Relaxed crystal structures

Y4HfN4 (I4/m), relaxed in r2SCAN:
{"group": "I4/m", "cell": {"a": 7.559, "c": 4.95}, "sites": [["Y", "8h", 0.193, 0.3934, 0], ["Hf", "2a", 0, 0, 0], ["N", "8h", 0.0923, 0.7161, 0]]}

Y4ThN4 (I4/m), relaxed in r2SCAN:
{"group": "I4/m", "cell": {"a": 7.911, "c": 4.919}, "sites": [["Y", "8h", 0.1861, 0.393, 0], ["Th", "2a", 0, 0, 0], ["N", "8h", 0.0968, 0.7012, 0]]}

Y4TiN4 (I4/m), relaxed in r2SCAN:
{"group": "I4/m", "cell": {"a": 7.449, "c": 4.935}, "sites": [["Y", "8h", 0.1948, 0.3932, 0], ["Ti", "2a", 0, 0, 0], ["N", "8h", 0.091, 0.7196, 0]]}

Y4ScN4 (I4/m), relaxed in r2SCAN:
{"group": "I4/m", "cell": {"a": 7.629, "c": 4.898}, "sites": [["Y", "8h", 0.1912, 0.3911, 0], ["Sc", "2a", 0, 0, 0], ["N", "8h", 0.0954, 0.7109, 0]]}

La4ScN4 (I4/m), relaxed in r2SCAN:
{"group": "I4/m", "cell": {"a": 8.067, "c": 5.329}, "sites": [["La", "8h", 0.1901, 0.3856, 0], ["Sc", "2a", 0, 0, 0], ["N", "8h", 0.0872, 0.7281, 0]]}

La5N4 (I4/m), relaxed in r2SCAN:
{"group": "I4/m", "cell": {"a": 8.387, "c": 5.303}, "sites": [["La", "8h", 0.187, 0.3914, 0], ["La", "2a", 0, 0, 0], ["N", "8h", 0.092, 0.7021, 0]]}
